Relaxed structures from a DFT study of interstitial H near the interface of nitrided SiO2 on the polar faces of 4H-SiC

They can include metastable forms and reference structures, such as a clean host or a free molecule. Learned potentials proposed many of the starting structures, and made any amorphous part.

A periodic cell (C83H4N13O62Si122, net moment 1 μB), relaxed in r2SCAN:
284
Lattice="11.0972 0 0 -0.4268 11.089 0 -0.4669 -0.38 26.8402" pbc="T T T"
C 7.986 0.698 0.547
C 2.026 2.058 0.717
C 3.283 7.286 0.705
C 0.205 7.949 0.701
C 10.128 2.936 0.801
C 6.34 6.512 0.762
N 5.005 1.374 0.926
C 1.214 5.057 0.867
N 8.375 8.783 0.892
N 5.406 9.563 0.87
N 2.449 10.247 0.947
N 10.543 10.968 0.901
N 7.095 3.605 0.975
N 4.193 4.282 0.976
N 9.251 5.822 1.012
Si 9.729 1.132 1.311
Si 5.027 7.85 1.284
Si 1.993 8.549 1.341
Si 10.045 9.287 1.304
Si 7.104 10.004 1.256
Si 1.576 0.322 1.362
Si 6.681 1.899 1.352
Si 3.757 2.586 1.364
Si 0.763 3.33 1.427
Si 8.776 4.133 1.434
Si 5.842 4.773 1.44
Si 2.944 5.512 1.431
Si 8.049 7.074 1.407
Si 4.139 10.755 1.363
Si -0.158 6.248 1.473
C 9.684 1.13 3.215
C 6.711 1.852 3.244
C 4.994 7.769 3.201
C 1.993 8.494 3.235
C 10.125 9.236 3.216
C 7.13 10.025 3.187
C 1.579 0.375 3.252
C 3.714 2.587 3.26
C 0.746 3.33 3.294
C 8.832 4.084 3.301
C 5.857 4.823 3.305
C 2.883 5.559 3.298
C -0.119 6.283 3.322
C 7.981 7.053 3.282
C 4.143 10.729 3.251
Si 8.838 10.483 3.848
Si 6.278 0.136 3.878
Si 3.288 0.865 3.892
Si 0.301 1.601 3.885
Si 8.408 2.349 3.89
Si 5.427 3.084 3.9
Si 2.454 3.824 3.914
Si 10.548 4.556 3.924
Si 7.558 5.324 3.923
Si 4.584 6.058 3.906
Si 1.592 6.782 3.91
Si 9.691 7.535 3.908
Si 6.7 8.294 3.861
Si 3.712 9.002 3.865
Si 0.722 9.735 3.876
C 6.279 0.132 5.781
C 3.292 0.867 5.786
C 0.302 1.601 5.777
C 8.414 2.345 5.784
C 5.435 3.087 5.789
C 2.45 3.828 5.797
C 10.551 4.563 5.803
C 7.56 5.319 5.803
C 4.583 6.058 5.793
C 1.59 6.785 5.799
C 9.69 7.532 5.794
C 6.698 8.277 5.77
C 3.714 8.998 5.773
C 0.729 9.731 5.774
C 8.838 10.475 5.755
Si 1.583 0.365 6.396
Si 9.692 1.104 6.393
Si 6.71 1.854 6.414
Si 3.73 2.594 6.409
Si 0.738 3.329 6.406
Si 8.836 4.078 6.405
Si 5.855 4.818 6.419
Si 2.879 5.557 6.413
Si -0.125 6.298 6.409
Si 7.981 7.045 6.417
Si 4.998 7.779 6.415
Si 2.011 8.508 6.419
Si 10.119 9.253 6.409
Si 7.131 9.993 6.404
Si 4.145 10.724 6.409
C 1.587 0.36 8.277
C 9.694 1.098 8.273
C 6.711 1.857 8.305
C 3.737 2.597 8.288
C 0.74 3.33 8.288
C 8.831 4.082 8.278
C 5.852 4.816 8.309
C 2.882 5.556 8.292
C -0.129 6.303 8.286
C 7.985 7.04 8.31
C 4.998 7.772 8.308
C 2.01 8.506 8.318
C 10.123 9.255 8.304
C 7.131 9.988 8.3
C 4.145 10.722 8.307
Si -0.113 -0.112 8.933
Si 7.99 0.623 8.933
Si 5.002 1.361 8.936
Si 2.039 2.073 8.886
Si 10.097 2.832 8.866
Si 7.135 3.587 8.935
Si 4.149 4.32 8.944
Si 1.168 5.088 8.886
Si 9.271 5.799 8.929
Si 6.277 6.541 8.943
Si 0.296 8.017 8.947
Si 8.417 8.766 8.94
Si 5.425 9.49 8.944
Si 2.435 10.232 8.947
Si 3.293 7.273 8.951
C 2.05 2.061 10.748
C 10.09 2.828 10.717
C 1.17 5.099 10.747
C -0.104 -0.105 10.841
C 7.993 0.626 10.831
C 4.999 1.362 10.832
C 7.143 3.592 10.831
C 9.275 5.794 10.831
C 6.281 6.539 10.84
C 8.421 8.772 10.837
C 5.421 9.479 10.846
C 4.153 4.321 10.853
C 3.287 7.264 10.858
C 0.286 8.013 10.857
C 2.432 10.228 10.857
Si 0.737 3.327 11.15
Si 9.713 1.135 11.438
Si 6.706 1.868 11.443
Si 8.871 4.058 11.44
Si 7.996 7.041 11.442
Si 1.596 0.386 11.5
Si 3.71 2.594 11.462
Si 5.871 4.816 11.48
Si 2.851 5.532 11.481
Si -0.118 6.269 11.479
Si 4.993 7.745 11.493
Si 1.995 8.497 11.472
Si 10.124 9.272 11.482
Si 7.126 9.993 11.46
Si 4.148 10.724 11.459
C 0.74 3.319 12.875
C 9.729 1.159 13.337
C 6.691 1.879 13.313
C 8.005 7.049 13.308
C 7.118 10.001 13.349
C 4.147 10.712 13.349
C 3.694 2.605 13.373
C 8.908 4.044 13.36
C 5.908 4.826 13.396
C 2.833 5.493 13.42
C -0.121 6.244 13.426
C 4.976 7.717 13.417
C 1.985 8.495 13.352
C 10.12 9.299 13.399
C 1.6 0.404 13.498
Si 0.36 1.821 13.892
Si 8.414 2.352 13.931
Si 2.216 3.724 13.892
Si -0.368 4.373 13.905
Si 7.667 5.323 13.935
Si 3.701 8.987 13.925
Si 6.265 0.156 13.951
Si 3.342 0.882 14.01
Si 5.429 3.122 13.995
Si 1.577 6.747 14.018
Si 9.684 7.566 13.969
Si 6.708 8.255 13.979
Si 8.812 10.543 13.961
Si 4.557 5.957 14.057
Si 0.727 9.73 14.074
C 0.726 3.268 15.192
O 7.945 5.44 15.549
H 6.719 8.248 15.46
O 3.645 0.963 15.636
O 8.396 2.187 15.57
O 3.525 8.974 15.555
O 8.561 10.733 15.596
N 6.307 0.407 15.695
O 4.537 5.674 15.7
N 9.528 7.734 15.682
N 5.38 3.101 15.756
N 1.609 6.876 15.783
N 0.766 9.391 15.832
Si 7.93 0.751 16.202
Si 5.064 1.461 16.3
H 0.69 3.224 16.278
Si 2.189 8.459 16.309
Si 9.009 6.277 16.45
H 1.758 4.999 16.628
Si 5.013 4.492 16.739
O 10.354 5.378 16.698
Si -0.561 8.666 16.732
Si 0.702 6.058 17.186
O 6.118 5.179 17.718
O 0.115 7.551 17.699
O 7.92 0.87 17.78
O 3.919 3.923 17.836
O 8.24 6.743 17.768
O 2.65 8.372 17.831
O 4.911 1.512 17.916
O 9.836 9.588 17.862
Si 6.878 6.351 18.531
O 1.12 5.595 18.733
O 5.965 7.685 18.684
O 0.263 0.621 18.837
Si 3.987 2.578 18.753
O 2.506 1.966 18.942
Si 10.019 10.418 19.23
Si 7.625 0.367 19.279
O 6.007 10.348 19.323
O 2.067 10.397 19.325
Si 2.476 8.831 19.364
Si 1.719 0.715 19.552
Si 5.537 8.838 19.744
O 8.562 10.77 19.761
O 7.408 5.821 19.956
O 3.949 8.77 20.017
Si 0.643 6.395 20.07
O 1.424 7.846 20.105
O 7.438 1.712 20.151
O 4.605 2.792 20.222
O 10.098 6.273 20.162
O -0.38 9.791 20.588
Si 8.78 5.532 20.771
O 8.915 3.901 20.862
O 6.247 8.454 21.138
O 1.445 0.836 21.159
Si 7.917 2.711 21.344
O 1.146 5.682 21.44
Si 5.113 2.619 21.744
Si 0.216 10.669 21.837
O 6.537 3.383 21.892
O 5.425 1.078 22.16
O 7.606 10.433 22.165
O 8.549 6.115 22.251
O 8.645 1.849 22.513
Si 6.614 9.211 22.501
O 10.535 0.073 22.771
O 3.973 3.135 22.753
O 1.258 9.899 22.814
Si 8.977 0.34 23.007
Si 1.272 5.796 23.032
O 5.31 9.81 23.239
Si 5.276 0.235 23.534
Si 7.71 6.611 23.513
O 2.338 6.929 23.467
O 7.334 8.168 23.459
O 1.813 4.382 23.575
O 6.372 5.712 23.673
O -0.118 6.146 23.765
O 3.717 0.222 23.878
Si 3.171 3.668 24.043
Si 2.033 10.357 24.169
O 8.631 0.014 24.574
O 4.582 7.324 24.726
O 6.141 0.859 24.777
O 4.183 4.684 24.793
Si 5.281 5.863 24.843
O 8.607 6.534 24.837
Si 2.984 7.53 24.809
O 2.57 9.065 24.953
O 1.498 0.132 25.131
O 2.646 2.53 25.067
Si 10.1 6.054 25.117
O -0.058 2.163 25.21
O 8.263 2.366 25.354
Si 7.601 0.86 25.513
O 9.967 4.468 25.47
Si 1.419 1.654 25.681
Si 9.728 2.909 25.823
O 2.51 6.702 26.132
O -0.304 7.149 26.134
O 6.126 5.851 26.214
H 0.791 4.685 26.617

A periodic cell (C83H4N13O62Si122, charge +1), relaxed in r2SCAN:
284
Lattice="11.0972 0 0 -0.4268 11.089 0 -0.4669 -0.38 26.8402" pbc="T T T"
C 7.982 0.7 0.547
C 2.023 2.058 0.715
C 3.283 7.287 0.694
C 0.206 7.947 0.686
C 10.126 2.938 0.798
C 6.339 6.514 0.755
N 5.002 1.377 0.927
C 1.212 5.057 0.867
N 8.372 8.785 0.89
N 5.402 9.566 0.869
N 2.446 10.249 0.945
N 10.54 10.97 0.901
N 7.092 3.607 0.975
N 4.19 4.284 0.977
N 9.248 5.823 1.01
Si 9.725 1.135 1.307
Si 6.678 1.902 1.35
Si 5.024 7.852 1.276
Si 1.991 8.55 1.329
Si 10.043 9.288 1.293
Si 7.101 10.007 1.252
Si 1.573 0.324 1.359
Si 3.754 2.588 1.36
Si 0.76 3.33 1.425
Si 8.774 4.135 1.429
Si 5.839 4.776 1.435
Si 2.941 5.514 1.425
Si 8.046 7.075 1.402
Si 4.136 10.758 1.359
Si -0.161 6.248 1.465
C 9.681 1.134 3.216
C 6.707 1.857 3.245
C 4.99 7.772 3.199
C 1.989 8.497 3.231
C 10.123 9.239 3.213
C 7.126 10.028 3.187
C 1.574 0.379 3.253
C 3.709 2.591 3.262
C 0.742 3.333 3.296
C 8.829 4.087 3.302
C 5.853 4.828 3.306
C 2.879 5.563 3.297
C -0.122 6.287 3.32
C 7.978 7.056 3.281
C 4.138 10.734 3.251
Si 8.835 10.488 3.843
Si 6.273 0.14 3.873
Si 3.283 0.87 3.889
Si 0.296 1.605 3.884
Si 8.404 2.353 3.887
Si 5.422 3.089 3.897
Si 2.45 3.829 3.912
Si 10.544 4.56 3.921
Si 7.555 5.327 3.92
Si 4.579 6.063 3.902
Si 1.588 6.786 3.905
Si 9.688 7.538 3.903
Si 6.696 8.297 3.855
Si 3.707 9.006 3.858
Si 0.719 9.74 3.871
C 6.273 0.138 5.78
C 3.286 0.874 5.79
C 0.297 1.609 5.784
C 8.409 2.352 5.787
C 5.426 3.093 5.792
C 2.443 3.835 5.803
C 10.546 4.569 5.808
C 7.556 5.323 5.807
C 4.575 6.063 5.796
C 1.584 6.791 5.801
C 9.687 7.537 5.796
C 6.692 8.282 5.769
C 3.708 9.004 5.771
C 0.724 9.74 5.776
C 8.834 10.483 5.757
Si 1.579 0.374 6.397
Si 9.687 1.114 6.393
Si 6.702 1.86 6.407
Si 3.721 2.6 6.41
Si 0.732 3.336 6.408
Si 8.832 4.082 6.406
Si 5.848 4.824 6.413
Si 2.87 5.564 6.413
Si -0.129 6.303 6.409
Si 7.976 7.051 6.41
Si 4.992 7.785 6.408
Si 2.005 8.515 6.412
Si 10.114 9.26 6.403
Si 7.125 9.999 6.396
Si 4.138 10.729 6.402
C 1.582 0.374 8.29
C 9.688 1.113 8.285
C 6.701 1.864 8.303
C 3.723 2.604 8.301
C 0.733 3.34 8.302
C 8.828 4.087 8.291
C 5.844 4.824 8.308
C 2.869 5.564 8.305
C -0.132 6.308 8.299
C 7.978 7.048 8.31
C 4.99 7.78 8.306
C 2.003 8.516 8.317
C 10.116 9.263 8.304
C 7.124 9.997 8.298
C 4.137 10.729 8.307
Si -0.12 -0.104 8.927
Si 7.98 0.631 8.923
Si 4.994 1.366 8.928
Si 2.022 2.09 8.902
Si 10.101 2.844 8.883
Si 7.125 3.594 8.925
Si 4.142 4.33 8.94
Si 1.157 5.087 8.905
Si 9.262 5.81 8.926
Si 6.268 6.55 8.935
Si 3.285 7.286 8.944
Si 0.29 8.028 8.94
Si 8.408 8.776 8.931
Si 5.417 9.498 8.936
Si 2.429 10.238 8.943
C -0.113 -0.094 10.84
C 7.98 0.636 10.826
C 4.991 1.366 10.83
C 2.027 2.087 10.793
C 10.1 2.846 10.759
C 7.13 3.6 10.825
C 1.156 5.092 10.794
C 9.265 5.809 10.835
C 6.27 6.55 10.837
C 8.41 8.785 10.831
C 5.41 9.489 10.844
C 4.144 4.333 10.856
C 3.277 7.281 10.856
C 0.278 8.028 10.854
C 2.424 10.232 10.861
Si 0.727 3.339 11.249
Si 9.694 1.137 11.419
Si 6.696 1.876 11.436
Si 3.716 2.601 11.446
Si 8.847 4.074 11.421
Si 7.981 7.057 11.432
Si 1.59 0.385 11.486
Si 5.862 4.83 11.472
Si 2.853 5.558 11.471
Si -0.129 6.298 11.471
Si 4.984 7.759 11.488
Si 1.983 8.501 11.482
Si 10.111 9.284 11.47
Si 7.113 10.002 11.45
Si 4.139 10.729 11.459
C 0.736 3.333 13.035
C 9.697 1.16 13.323
C 6.686 1.888 13.31
C 8.867 4.058 13.345
C 7.988 7.068 13.301
C 7.1 10.013 13.342
C 3.715 2.603 13.361
C 5.898 4.84 13.393
C 2.839 5.537 13.412
C -0.133 6.293 13.431
C 4.965 7.734 13.417
C 1.966 8.486 13.37
C 10.105 9.322 13.385
C 4.133 10.719 13.354
C 1.602 0.394 13.488
Si 2.365 3.791 13.838
Si 0.31 1.689 13.857
Si 8.394 2.36 13.937
Si 10.602 4.512 13.859
Si 7.638 5.351 13.928
Si 3.681 8.991 13.936
Si 6.252 0.165 13.955
Si 3.34 0.885 14.019
Si 5.445 3.134 14.002
Si 9.654 7.609 13.964
Si 6.69 8.273 13.979
Si 8.784 10.54 13.954
Si 4.567 5.985 14.065
Si 1.57 6.75 14.094
Si 0.713 9.723 14.08
C 0.718 3.333 14.72
O 7.957 5.453 15.535
H 6.704 8.264 15.459
O 3.636 0.983 15.638
O 8.394 2.191 15.572
O 3.481 8.961 15.558
O 8.552 10.744 15.585
N 6.299 0.417 15.694
O 4.546 5.681 15.697
N 9.489 7.786 15.671
N 5.379 3.111 15.755
N 0.728 9.425 15.823
N 1.648 6.801 15.862
Si 7.919 0.754 16.213
Si 5.059 1.472 16.309
Si 2.135 8.448 16.31
Si 9.001 6.315 16.431
O 10.391 5.439 16.622
Si 5.016 4.503 16.747
Si -0.632 8.774 16.712
Si 0.624 6.246 17.176
O 6.137 5.181 17.706
O 0.023 7.667 17.714
O 7.903 0.863 17.786
O 3.92 3.934 17.836
O 8.267 6.732 17.773
O 2.584 8.438 17.832
O 9.745 9.677 17.84
O 4.912 1.526 17.92
H 9.809 3.192 17.871
H 10.055 3.008 18.546
Si 6.902 6.339 18.539
O 1.158 5.646 18.601
O 6.007 7.681 18.686
O 0.328 0.606 18.806
Si 4.004 2.597 18.774
O 2.53 1.983 18.988
Si 10.026 10.461 19.229
Si 7.633 0.392 19.305
Si 2.49 8.844 19.383
O 6.049 10.336 19.35
O 2.124 10.417 19.425
Si 1.745 0.726 19.589
O 9.031 -0.211 19.8
Si 5.566 8.824 19.754
O 7.444 5.783 19.944
Si 0.689 6.361 20.033
O 3.976 8.733 19.989
O 10.148 6.205 20.118
O 1.441 7.821 20.09
O 7.42 1.746 20.153
O 4.645 2.828 20.225
O -0.369 9.79 20.563
Si 8.814 5.518 20.773
O 8.94 3.894 20.915
O 1.399 0.86 21.179
O 6.251 8.423 21.153
Si 7.924 2.709 21.372
O 1.201 5.638 21.392
Si 5.131 2.621 21.754
Si 0.207 10.658 21.837
O 6.552 3.383 21.931
O 5.432 1.072 22.148
O 8.573 6.171 22.22
O 7.589 10.42 22.159
O 8.656 1.823 22.516
Si 6.604 9.198 22.513
O 10.521 0.017 22.782
O 3.978 3.119 22.753
O 1.268 9.894 22.796
Si 8.968 0.312 23.01
Si 1.295 5.775 22.999
O 5.295 9.803 23.234
O 2.348 6.918 23.442
Si 5.273 0.233 23.526
Si 7.727 6.618 23.502
O 7.329 8.171 23.482
O 1.829 4.368 23.558
O 6.398 5.706 23.665
O -0.1 6.123 23.728
O 3.713 0.225 23.866
Si 3.184 3.658 24.044
Si 2.036 10.352 24.158
O 8.617 -0.005 24.577
O 4.589 7.314 24.7
O 6.136 0.858 24.77
O 4.202 4.674 24.784
Si 5.298 5.858 24.829
O 8.635 6.529 24.816
Si 2.991 7.519 24.789
O 2.574 9.055 24.934
O 1.502 0.125 25.125
O 2.649 2.528 25.073
Si 10.127 6.046 25.092
O -0.057 2.152 25.207
O 8.266 2.36 25.348
Si 7.595 0.858 25.509
O 9.982 4.464 25.461
Si 1.421 1.647 25.677
Si 9.731 2.906 25.816
O 2.522 6.697 26.119
O -0.287 7.14 26.119
O 6.133 5.858 26.208
H 0.79 4.682 26.617

A periodic cell (C83H4N13O62Si122, charge -1), relaxed in r2SCAN:
284
Lattice="11.0972 0 0 -0.4268 11.089 0 -0.4669 -0.38 26.8402" pbc="T T T"
C 7.975 0.702 0.54
C 2.019 2.059 0.712
C 3.279 7.285 0.693
C 0.199 7.946 0.681
C 10.12 2.938 0.792
C 6.332 6.513 0.754
N 4.995 1.376 0.921
C 1.207 5.057 0.861
N 8.365 8.785 0.883
N 5.396 9.564 0.863
N 2.441 10.248 0.94
N 10.534 10.97 0.893
N 7.085 3.607 0.967
N 4.184 4.283 0.97
N 9.241 5.823 1.001
Si 9.719 1.134 1.306
Si 5.019 7.851 1.28
Si 1.986 8.549 1.33
Si 10.037 9.287 1.294
Si 7.094 10.006 1.253
Si 1.568 0.324 1.36
Si 6.671 1.901 1.35
Si 3.749 2.587 1.363
Si 0.755 3.331 1.423
Si 8.768 4.134 1.428
Si 5.833 4.775 1.436
Si 2.935 5.513 1.427
Si 8.04 7.075 1.403
Si 4.13 10.756 1.361
Si -0.167 6.249 1.463
C 1.569 0.377 3.246
C 9.674 1.133 3.208
C 6.7 1.855 3.239
C 4.985 7.772 3.195
C 1.984 8.495 3.225
C 10.117 9.238 3.205
C 7.12 10.028 3.181
C 4.133 10.732 3.246
C 3.704 2.59 3.256
C 0.737 3.333 3.288
C 8.822 4.087 3.293
C 5.847 4.827 3.299
C 2.874 5.562 3.291
C -0.128 6.287 3.312
C 7.971 7.056 3.275
Si 8.828 10.486 3.844
Si 6.268 0.139 3.878
Si 3.278 0.868 3.892
Si 0.29 1.604 3.883
Si 8.398 2.352 3.888
Si 5.418 3.088 3.9
Si 2.445 3.827 3.913
Si 10.538 4.56 3.92
Si 7.548 5.328 3.921
Si 4.575 6.062 3.906
Si 1.582 6.785 3.907
Si 9.681 7.537 3.904
Si 6.691 8.297 3.86
Si 3.702 9.005 3.864
Si 0.713 9.737 3.872
C 8.827 10.479 5.748
C 6.267 0.137 5.776
C 3.282 0.872 5.782
C 0.29 1.607 5.771
C 8.402 2.351 5.778
C 5.423 3.093 5.785
C 2.439 3.833 5.792
C 10.539 4.568 5.795
C 7.548 5.324 5.798
C 4.572 6.064 5.79
C 1.579 6.79 5.792
C 9.679 7.536 5.787
C 6.686 8.282 5.765
C 3.703 9.003 5.768
C 0.718 9.735 5.767
Si 1.572 0.37 6.396
Si 9.68 1.11 6.393
Si 6.698 1.859 6.417
Si 3.719 2.599 6.412
Si 0.727 3.335 6.406
Si 8.823 4.084 6.406
Si 5.843 4.824 6.423
Si 2.867 5.563 6.415
Si -0.137 6.303 6.409
Si 7.969 7.05 6.418
Si 4.986 7.785 6.42
Si 1.999 8.512 6.42
Si 10.108 9.258 6.41
Si 7.119 9.999 6.407
Si 4.133 10.729 6.414
C 1.575 0.366 8.27
C 9.679 1.105 8.267
C 6.697 1.863 8.302
C 3.725 2.604 8.285
C 0.728 3.338 8.281
C 8.817 4.09 8.273
C 5.839 4.822 8.306
C 2.87 5.564 8.29
C -0.142 6.309 8.28
C 7.971 7.047 8.307
C 4.985 7.78 8.308
C 1.998 8.511 8.312
C 10.109 9.261 8.299
C 7.118 9.996 8.296
C 4.132 10.728 8.307
Si -0.126 -0.104 8.932
Si 7.975 0.629 8.94
Si 4.989 1.367 8.945
Si 2.026 2.08 8.887
Si 10.084 2.84 8.864
Si 7.121 3.592 8.941
Si 1.155 5.097 8.89
Si 9.258 5.807 8.932
Si 6.263 6.548 8.949
Si 0.284 8.023 8.949
Si 8.401 8.775 8.944
Si 4.136 4.328 8.951
Si 3.28 7.282 8.959
Si 5.414 9.498 8.957
Si 2.42 10.237 8.953
C 2.036 2.071 10.743
C 10.078 2.841 10.707
C 1.158 5.111 10.746
C -0.12 -0.094 10.829
C 7.977 0.635 10.832
C 4.984 1.369 10.833
C 7.127 3.597 10.829
C 9.262 5.806 10.828
C 6.265 6.546 10.841
C 0.273 8.019 10.85
C 8.403 8.784 10.832
C 4.137 4.33 10.854
C 3.273 7.275 10.862
C 5.408 9.491 10.855
C 2.411 10.232 10.852
Si 0.724 3.337 11.15
Si 9.697 1.149 11.433
Si 8.854 4.068 11.439
Si 7.98 7.052 11.443
Si 1.58 0.396 11.502
Si 6.689 1.87 11.467
Si 3.698 2.6 11.472
Si 5.856 4.821 11.491
Si 2.838 5.544 11.495
Si -0.13 6.28 11.489
Si 4.98 7.758 11.506
Si 1.976 8.502 11.489
Si 10.111 9.281 11.472
Si 7.113 10.007 11.49
Si 4.125 10.732 11.479
C 0.729 3.337 12.871
C 9.715 1.182 13.317
C 6.678 1.883 13.325
C 8.891 4.053 13.347
C 7.988 7.06 13.303
C 4.114 10.719 13.34
C 3.68 2.612 13.369
C 5.892 4.829 13.401
C 2.818 5.509 13.43
C -0.137 6.258 13.441
C 4.962 7.73 13.423
C 1.96 8.49 13.371
C 10.11 9.311 13.367
C 7.114 10.019 13.379
C 1.576 0.421 13.479
Si 0.35 1.842 13.886
Si 8.384 2.353 13.925
Si 2.211 3.736 13.89
Si -0.387 4.385 13.896
Si 7.652 5.33 13.922
Si 3.681 9.006 13.931
Si 8.816 10.566 13.949
Si 3.318 0.891 14.036
Si 5.417 3.111 14.018
Si 9.665 7.592 13.953
Si 6.695 8.277 13.991
Si 6.237 0.163 14.058
Si 4.548 5.968 14.066
Si 1.56 6.74 14.08
Si 0.707 9.751 14.062
C 0.728 3.307 15.187
O 7.946 5.457 15.538
H 6.708 8.231 15.47
O 8.459 2.271 15.557
O 3.471 8.938 15.553
O 8.811 10.764 15.588
N 6.126 0.32 15.692
O 3.503 1.041 15.663
O 4.541 5.686 15.707
N 9.492 7.788 15.669
N 5.343 3.093 15.765
N 0.722 9.44 15.815
N 1.62 6.807 15.862
Si 5.034 1.392 16.284
H 0.716 3.276 16.276
Si 2.118 8.453 16.289
Si 8.978 6.329 16.426
Si 8.919 1.027 16.496
Si 4.992 4.475 16.729
O 10.349 5.451 16.7
Si 10.458 8.801 16.695
H 10.205 1.417 17.066
Si 0.598 6.271 17.169
O 7.881 0.814 17.709
O 6.114 5.157 17.713
O 0.01 7.696 17.719
O 3.891 3.948 17.849
O 8.222 6.762 17.76
O 2.563 8.45 17.824
O 4.848 1.509 17.918
O 9.778 9.703 17.867
Si 6.865 6.332 18.513
O 1.148 5.668 18.6
Si 3.98 2.593 18.749
O 5.954 7.663 18.686
O 0.292 0.64 18.933
O 2.495 2.014 19.046
Si 7.615 0.377 19.219
O 6.023 10.334 19.33
Si 10.01 10.458 19.272
Si 2.468 8.857 19.364
O 2.09 10.425 19.434
Si 1.742 0.742 19.642
Si 5.535 8.83 19.726
O 8.989 -0.24 19.797
O 7.426 5.798 19.931
Si 0.675 6.382 20.015
O 3.947 8.75 19.992
O 7.404 1.727 20.101
O 10.134 6.213 20.119
O 1.423 7.841 20.097
O 4.628 2.825 20.215
O -0.401 9.783 20.618
Si 8.797 5.504 20.737
O 8.929 3.875 20.845
O 6.22 8.432 21.135
O 1.439 0.835 21.25
Si 7.917 2.685 21.308
O 1.188 5.655 21.382
Si 5.131 2.611 21.724
O 6.559 3.364 21.899
Si 0.206 10.645 21.873
O 5.43 1.063 22.14
O 8.565 6.107 22.214
O 7.61 10.39 22.163
O 8.65 1.811 22.47
Si 6.6 9.186 22.492
O 10.527 0.031 22.819
O 3.999 3.11 22.755
O 1.245 9.855 22.838
Si 8.964 0.312 22.998
Si 1.292 5.779 22.983
O 5.312 9.803 23.247
O 2.34 6.922 23.442
O 7.313 8.133 23.447
Si 5.273 0.232 23.518
O 1.837 4.37 23.531
Si 7.72 6.584 23.482
O 6.393 5.673 23.667
O -0.099 6.117 23.727
O 3.711 0.211 23.856
Si 3.184 3.652 24.027
Si 2.038 10.34 24.171
O 8.6 0.006 24.567
O 4.589 7.301 24.686
O 6.123 0.87 24.767
O 4.191 4.668 24.786
Si 5.293 5.845 24.827
O 8.631 6.52 24.798
Si 2.993 7.513 24.788
O 2.591 9.051 24.952
O 1.51 0.121 25.137
O 2.638 2.527 25.057
Si 10.122 6.043 25.085
O -0.062 2.146 25.204
O 8.26 2.365 25.339
Si 7.583 0.865 25.504
O 9.98 4.46 25.454
Si 1.418 1.646 25.677
Si 9.726 2.903 25.814
O 2.525 6.688 26.116
O -0.296 7.141 26.11
O 6.126 5.856 26.205
H 0.786 4.683 26.611
